Relaxed structures from a DFT study of interstitial H near the interface of nitrided SiO2 on the polar faces of 4H-SiC

They can include metastable forms and reference structures, such as a clean host or a free molecule. Learned potentials proposed many of the starting structures, and made any amorphous part.

A periodic cell (C166H7N26O124Si244, charge +1), relaxed in HSE06:
567
Lattice="10.6704 11.089 0 -11.524 11.089 0 -0.4669 -0.38 26.8402" pbc="T T T"
C -3.534 11.787 0.562
C 7.564 11.787 0.561
C 3.29 7.291 0.707
C 0.206 7.943 0.697
C -9.491 13.149 0.732
C 1.606 13.148 0.732
C 2.863 18.38 0.708
C -0.22 19.032 0.697
C -0.966 2.938 0.821
C -4.759 6.516 0.767
C -1.393 14.026 0.822
C -5.186 17.605 0.767
C 1.216 5.058 0.887
N -2.722 8.785 0.914
N 8.375 8.785 0.914
N -5.69 9.565 0.896
N 5.407 9.565 0.896
N -0.551 10.968 0.923
N 10.546 10.968 0.923
C 0.789 16.146 0.887
N -1.848 5.822 1.034
N -8.645 10.248 0.967
N 2.452 10.248 0.966
N -6.515 12.464 0.952
N 4.582 12.464 0.951
N -4.427 14.695 0.997
N 6.67 14.695 0.997
N -7.328 15.372 0.999
N 3.769 15.372 0.999
N -2.275 16.911 1.034
Si -6.069 7.853 1.306
Si 5.027 7.853 1.306
Si 1.993 8.548 1.349
Si -1.05 9.286 1.316
Si -3.993 10.005 1.277
Si 7.105 10.006 1.277
Si -1.792 12.221 1.328
Si 9.305 12.221 1.328
Si 1.566 19.638 1.35
Si -1.477 20.375 1.315
Si 0.767 3.331 1.444
Si 2.947 5.516 1.444
Si -3.05 7.075 1.423
Si -6.957 10.757 1.387
Si 4.141 10.757 1.387
Si -9.945 11.412 1.379
Si 1.153 11.412 1.379
Si -4.84 12.99 1.371
Si 6.257 12.99 1.371
Si -7.762 13.677 1.385
Si 3.335 13.677 1.385
Si 0.341 14.419 1.444
Si 2.521 16.605 1.444
Si -3.477 18.164 1.423
Si -2.32 4.134 1.454
Si -0.16 6.248 1.486
Si -2.747 15.224 1.454
Si -5.68 15.866 1.456
Si 5.417 15.866 1.456
Si -0.587 17.337 1.486
C -6.104 7.773 3.218
C 4.993 7.772 3.217
C 1.992 8.496 3.245
C -0.971 9.237 3.227
C -3.968 10.028 3.204
C 7.13 10.029 3.203
C -1.84 12.221 3.231
C 9.258 12.221 3.23
C 1.565 19.585 3.245
C -1.397 20.326 3.226
C 0.747 3.332 3.31
C -2.265 4.086 3.318
C 2.883 5.564 3.311
C -0.12 6.287 3.336
C -3.119 7.056 3.296
C -6.955 10.732 3.271
C 4.142 10.732 3.27
C -9.945 11.467 3.267
C 1.152 11.467 3.267
C -4.812 12.944 3.26
C 6.285 12.944 3.26
C -7.81 13.679 3.278
C 3.287 13.679 3.278
C 0.321 14.421 3.31
C -2.692 15.175 3.319
C -5.667 15.917 3.32
C 5.43 15.917 3.32
C 2.456 16.653 3.311
C -0.546 17.376 3.336
C -3.546 18.145 3.296
Si 0.3 1.604 3.897
Si 2.454 3.829 3.925
Si -0.549 4.56 3.935
Si -3.54 5.328 3.935
Si 4.583 6.063 3.918
Si 1.591 6.786 3.92
Si -1.408 7.537 3.917
Si -4.399 8.297 3.873
Si 6.698 8.298 3.873
Si -7.388 9.005 3.877
Si 3.709 9.005 3.877
Si 0.722 9.738 3.885
Si -2.259 10.485 3.858
Si 8.838 10.486 3.858
Si -5.247 11.228 3.892
Si 5.85 11.229 3.892
Si -8.237 11.958 3.905
Si 2.861 11.958 3.905
Si -0.126 12.692 3.897
Si -3.116 13.44 3.902
Si 7.981 13.44 3.902
Si -6.097 14.178 3.91
Si 5.001 14.178 3.91
Si 2.028 14.918 3.925
Si -0.976 15.649 3.934
Si -3.967 16.417 3.934
Si 4.157 17.152 3.918
Si 1.164 17.875 3.92
Si -1.835 18.627 3.917
Si 0.295 20.827 3.885
C 0.3 1.606 5.788
C 2.448 3.834 5.808
C -0.548 4.568 5.813
C -3.54 5.324 5.814
C 4.58 6.063 5.804
C 1.588 6.79 5.809
C -1.41 7.537 5.803
C -4.403 8.282 5.781
C 6.694 8.283 5.78
C -7.387 9.003 5.784
C 3.71 9.003 5.784
C 0.727 9.735 5.782
C -2.261 10.479 5.764
C 8.836 10.479 5.763
C -5.248 11.226 5.793
C 5.849 11.226 5.792
C -8.234 11.962 5.798
C 2.863 11.962 5.798
C -0.127 12.695 5.788
C -3.112 13.439 5.795
C 7.985 13.439 5.794
C -6.091 14.182 5.799
C 5.006 14.182 5.798
C 2.021 14.923 5.807
C -0.975 15.657 5.813
C -3.967 16.413 5.814
C 4.154 17.152 5.804
C 1.161 17.879 5.809
C -1.837 18.626 5.803
C 0.3 20.824 5.782
Si 0.736 3.334 6.413
Si -2.264 4.083 6.41
Si 2.876 5.563 6.419
Si -0.128 6.303 6.414
Si -3.119 7.049 6.422
Si -6.103 7.783 6.421
Si 4.994 7.784 6.421
Si 2.008 8.512 6.426
Si -0.979 9.257 6.414
Si -3.968 9.997 6.409
Si 7.129 9.998 6.41
Si -6.957 10.728 6.416
Si 4.141 10.728 6.416
Si -9.943 11.458 6.402
Si 1.155 11.458 6.401
Si -1.834 12.197 6.395
Si 9.263 12.197 6.397
Si -4.817 12.947 6.418
Si 6.281 12.948 6.42
Si -7.796 13.689 6.414
Si 3.302 13.688 6.414
Si 0.31 14.423 6.411
Si -2.691 15.173 6.408
Si -5.672 15.913 6.424
Si 5.426 15.912 6.425
Si 2.45 16.652 6.418
Si -0.555 17.393 6.412
Si -3.546 18.14 6.421
Si 1.581 19.602 6.426
Si -1.407 20.347 6.414
C -1.407 1.103 8.277
C 0.737 3.336 8.296
C -2.27 4.089 8.283
C -5.249 4.821 8.314
C 2.879 5.563 8.298
C -0.133 6.309 8.291
C -3.116 7.045 8.316
C -6.104 7.777 8.314
C 4.993 7.778 8.314
C -9.091 8.511 8.325
C 2.006 8.511 8.325
C -0.977 9.26 8.31
C -3.97 9.994 8.306
C 7.127 9.995 8.305
C -6.958 10.726 8.315
C 4.14 10.727 8.314
C -9.94 11.454 8.283
C 1.158 11.453 8.283
C -1.834 12.192 8.277
C -4.818 12.951 8.311
C 6.28 12.951 8.31
C -7.79 13.693 8.295
C 3.308 13.692 8.293
C 0.311 14.425 8.294
C -2.696 15.178 8.283
C -5.676 15.911 8.314
C 2.452 16.651 8.298
C -0.559 17.399 8.29
C -3.543 18.135 8.315
C -1.405 20.35 8.309
Si -1.005 2.837 8.864
Si -3.965 3.592 8.935
Si 1.164 5.096 8.888
Si -1.829 5.804 8.931
Si -4.825 6.546 8.943
Si -2.684 8.771 8.937
Si -5.677 9.494 8.944
Si 5.421 9.495 8.946
Si -11.641 10.984 8.934
Si -0.541 10.983 8.931
Si -3.537 11.717 8.928
Si 7.56 11.718 8.933
Si -6.528 12.455 8.935
Si 4.572 12.455 8.938
Si -9.489 13.167 8.886
Si 1.611 13.166 8.884
Si -1.429 13.927 8.858
Si -4.394 14.682 8.929
Si -7.38 15.417 8.946
Si 3.719 15.416 8.947
Si 0.739 16.186 8.886
Si -2.255 16.897 8.926
Si -5.252 17.637 8.942
Si -0.135 19.112 8.949
Si -3.112 19.862 8.939
Si -7.809 7.279 8.955
Si 3.288 7.279 8.956
Si 0.293 8.021 8.95
Si -8.669 10.235 8.952
Si 2.431 10.235 8.953
C -1.012 2.835 10.713
C -9.477 13.156 10.749
C 1.621 13.155 10.746
C -1.437 13.925 10.711
C 0.74 16.198 10.748
C -3.958 3.598 10.83
C 1.166 5.109 10.75
C -1.824 5.801 10.834
C -4.822 6.545 10.84
C -2.682 8.78 10.833
C -5.684 9.484 10.848
C 5.414 9.484 10.847
C -11.633 10.993 10.839
C -0.535 10.993 10.842
C -3.535 11.722 10.831
C 7.562 11.722 10.831
C -6.534 12.455 10.835
C 4.567 12.455 10.833
C -4.386 14.686 10.828
C -2.251 16.894 10.831
C -5.248 17.634 10.84
C -3.11 19.869 10.834
C -7.817 7.27 10.862
C 3.28 7.271 10.863
C 0.28 8.018 10.86
C -8.675 10.229 10.865
C 2.424 10.229 10.866
C -7.377 15.419 10.857
C 3.721 15.418 10.856
C -0.148 19.107 10.859
Si 0.731 3.336 11.139
Si 0.311 14.424 11.134
Si -1.389 1.145 11.433
Si -2.231 4.063 11.434
Si -3.106 7.046 11.431
Si -3.978 9.995 11.443
Si -1.812 12.233 11.417
Si -4.828 12.961 11.419
Si 6.274 12.963 11.437
Si -2.656 15.159 11.41
Si -3.535 18.139 11.431
Si -5.231 4.821 11.476
Si 2.842 5.543 11.487
Si -0.121 6.276 11.486
Si -6.112 7.749 11.49
Si 4.985 7.753 11.49
Si -9.113 8.494 11.482
Si 1.985 8.496 11.484
Si -0.978 9.279 11.469
Si 7.118 10.001 11.451
Si -6.962 10.724 11.454
Si 4.141 10.727 11.459
Si -9.936 11.484 11.499
Si 1.167 11.485 11.498
Si -7.822 13.694 11.458
Si 3.281 13.69 11.457
Si -5.661 15.915 11.47
Si 2.42 16.63 11.485
Si -0.545 17.367 11.481
Si -1.406 20.371 11.472
C 0.734 3.33 12.863
C 0.31 14.417 12.86
C -1.37 1.172 13.331
C -3.097 7.06 13.296
C -3.988 10.008 13.338
C 7.108 10.01 13.338
C -6.965 10.713 13.349
C 4.136 10.712 13.349
C -1.797 12.262 13.343
C -4.842 12.971 13.309
C 6.257 12.975 13.306
C -2.618 15.144 13.342
C -3.525 18.148 13.302
C -2.194 4.05 13.353
C -5.19 4.833 13.391
C 2.822 5.504 13.426
C -0.129 6.254 13.44
C -6.131 7.721 13.413
C 4.968 7.721 13.413
C -9.132 8.484 13.368
C 1.967 8.485 13.369
C -0.985 9.316 13.383
C -7.834 13.707 13.374
C 3.262 13.703 13.367
C -5.616 15.922 13.391
C 2.397 16.592 13.424
C -0.555 17.341 13.437
C -1.413 20.403 13.382
C -9.934 11.508 13.489
C 1.165 11.507 13.489
Si -3.118 13.452 13.804
Si 0.354 1.843 13.887
Si -2.691 2.358 13.921
Si 2.204 3.742 13.881
Si -0.376 4.383 13.891
Si -3.431 5.331 13.919
Si -7.419 8.978 13.925
Si 3.682 8.984 13.925
Si -2.295 10.547 13.919
Si 8.8 10.557 13.941
Si -5.277 11.238 13.921
Si 5.827 11.254 13.942
Si -0.051 12.934 13.888
Si 1.791 14.827 13.873
Si -0.786 15.477 13.883
Si -3.86 16.429 13.909
Si -1.843 18.675 13.949
Si 4.546 5.965 14.048
Si -1.42 7.582 13.953
Si -4.4 8.255 13.962
Si 6.697 8.269 13.967
Si -8.196 11.982 13.996
Si 2.911 11.98 14.002
Si -6.108 14.225 13.981
Si 4.997 14.218 13.988
Si -6.545 5.958 14.053
Si 1.564 6.735 14.082
Si -10.382 9.744 14.063
Si 0.722 9.744 14.065
Si 1.14 17.822 14.08
C 0.732 3.301 15.178
C 0.308 14.391 15.175
H -4.382 8.268 15.443
H 6.714 8.255 15.447
O -3.134 5.463 15.53
O -7.618 8.949 15.547
O 3.487 8.938 15.547
O -3.528 16.479 15.533
O -2.708 2.191 15.559
O 8.547 10.74 15.574
O -2.544 10.793 15.564
O -7.885 12.08 15.622
O 3.214 12.064 15.623
O -3.138 13.313 15.6
O 4.548 5.659 15.689
N -1.592 7.788 15.664
N -5.238 11.497 15.678
N 5.872 11.506 15.683
N 4.947 14.197 15.748
O 4.12 16.763 15.692
N -2.018 18.86 15.662
N 0.74 9.429 15.808
N -6.084 14.191 15.758
N 0.304 20.514 15.807
N 1.632 6.799 15.861
N 1.203 17.885 15.859
H -3.551 14.077 16.038
Si -3.659 11.741 16.23
Si 7.493 11.847 16.186
H 0.715 3.273 16.265
Si -8.972 8.44 16.283
Si 2.134 8.44 16.286
Si -6.483 12.564 16.293
Si 4.63 12.56 16.288
H 0.3 14.365 16.263
Si -2.105 6.328 16.427
Si -2.521 17.407 16.424
O -0.734 5.456 16.692
Si -0.608 8.774 16.692
Si -6.51 15.588 16.737
Si 4.589 15.587 16.732
O -1.158 16.528 16.703
Si -1.048 19.866 16.693
Si 0.613 6.262 17.18
Si 0.19 17.349 17.181
O -4.969 5.185 17.702
O -2.872 6.781 17.743
O 0.03 7.689 17.721
O -5.386 16.252 17.706
O -3.309 17.85 17.729
O -0.404 18.771 17.715
O -8.521 8.437 17.81
O 2.582 8.438 17.813
O -1.318 9.708 17.808
O -3.639 11.998 17.778
O 7.485 11.957 17.764
O -7.598 15.007 17.823
O 3.504 15.023 17.839
O -1.744 20.785 17.822
O -6.618 12.606 17.904
O 4.478 12.61 17.902
Si -4.214 6.351 18.52
Si -4.643 17.436 18.525
O 1.157 5.662 18.606
O 0.731 16.751 18.608
O -5.127 7.681 18.689
O 5.96 7.664 18.696
O 0.279 0.659 18.822
O -0.141 11.75 18.816
Si -7.531 13.672 18.76
Si 3.574 13.677 18.753
O -9.009 13.074 18.955
O 2.089 13.078 18.95
Si -1.071 10.477 19.207
Si -1.51 21.566 19.215
Si -8.635 8.86 19.349
O -5.068 10.341 19.301
O 6.029 10.331 19.302
Si -3.909 11.473 19.297
Si 7.193 11.466 19.264
Si 2.465 8.858 19.353
O -9.026 10.427 19.371
O 2.069 10.423 19.378
Si -9.808 11.831 19.568
Si 1.299 11.835 19.565
Si -5.564 8.837 19.734
Si 5.534 8.837 19.737
O -2.519 10.845 19.749
O 8.57 10.829 19.77
O -3.65 5.813 19.925
O -4.071 16.889 19.921
Si 0.682 6.377 20.029
O -7.152 8.78 19.968
O 3.945 8.772 19.976
Si 0.258 17.468 20.03
O -0.953 6.206 20.119
O 1.426 7.84 20.08
O -4.107 12.823 20.142
O 6.985 12.807 20.132
O -1.378 17.296 20.119
O 1.002 18.93 20.079
O -6.899 13.878 20.219
O 4.187 13.874 20.224
O -0.38 9.832 20.557
O -0.801 20.919 20.559
Si -2.29 5.506 20.748
O -2.176 3.878 20.843
Si -2.712 16.602 20.756
O -2.599 14.973 20.859
O -4.881 8.472 21.139
O 6.219 8.461 21.141
O -10.107 11.967 21.164
O 0.985 11.971 21.159
Si -3.184 2.7 21.329
O 1.191 5.671 21.398
Si -3.61 13.801 21.351
O 0.764 16.762 21.399
Si -6.401 13.703 21.748
Si 4.7 13.7 21.744
Si -10.89 10.693 21.83
Si 0.209 10.697 21.827
O -4.984 14.478 21.89
O 6.118 14.472 21.881
O -3.479 10.423 22.146
O -2.527 6.104 22.22
O 7.614 10.415 22.158
O -6.079 12.169 22.173
O 5.017 12.165 22.172
O -2.958 17.208 22.22
O -2.46 1.834 22.494
Si -4.475 9.211 22.5
Si 6.614 9.207 22.502
O -2.889 12.927 22.505
O -0.573 0.067 22.77
O -9.837 9.932 22.798
O 1.259 9.936 22.796
O -1 11.159 22.767
O -7.542 14.211 22.75
O 3.567 14.209 22.758
Si 1.291 5.78 23.004
Si -2.555 11.421 23.005
Si 8.541 11.421 23.003
Si 0.867 16.868 23.005
O -5.754 9.821 23.263
O 5.33 9.816 23.258
O -3.737 8.154 23.421
O 7.343 8.152 23.436
O 1.837 4.369 23.532
Si -3.36 6.599 23.49
O 2.337 6.918 23.461
Si -6.232 11.329 23.55
Si 4.864 11.327 23.547
O 1.416 15.456 23.528
Si -3.79 17.692 23.496
O 1.91 18.008 23.464
O -4.697 5.71 23.685
O -5.121 16.792 23.688
O -0.094 6.112 23.755
O -0.52 17.195 23.755
O -7.792 11.303 23.875
O 3.304 11.305 23.879
Si 3.185 3.665 24.037
Si 2.764 14.753 24.038
Si -9.061 10.365 24.161
Si 2.036 10.366 24.16
O -2.912 11.097 24.565
O 8.192 11.104 24.567
O -6.514 7.322 24.687
O 4.582 7.318 24.685
O 4.199 4.683 24.775
Si -5.805 5.87 24.838
Si 5.292 5.867 24.838
O -2.454 6.537 24.806
Si -8.108 7.528 24.801
Si 2.988 7.527 24.798
O -5.38 11.959 24.794
O 5.718 11.952 24.793
O 3.771 15.777 24.779
O -2.878 17.626 24.807
O -8.54 9.059 24.928
O 2.555 9.057 24.925
Si -0.971 6.048 25.112
O -10.007 11.233 25.131
O 1.088 11.233 25.13
O -8.875 13.632 25.072
O 2.222 13.635 25.074
Si -1.397 17.136 25.113
O -0.046 2.171 25.234
O -0.472 13.26 25.234
O -2.817 2.359 25.369
O -3.241 13.444 25.368
O -1.122 4.471 25.491
Si -3.918 11.949 25.526
Si 7.18 11.951 25.524
O -1.55 15.559 25.491
Si 1.431 1.661 25.694
Si 1.006 12.75 25.693
Si -1.359 2.911 25.844
Si -1.784 13.999 25.846
O 2.545 6.72 26.143
O -0.298 7.138 26.145
O 2.118 17.809 26.144
O -0.723 18.226 26.145
O -4.993 5.879 26.227
O -5.421 16.965 26.227
H 0.787 4.683 26.638
H 0.361 15.772 26.638
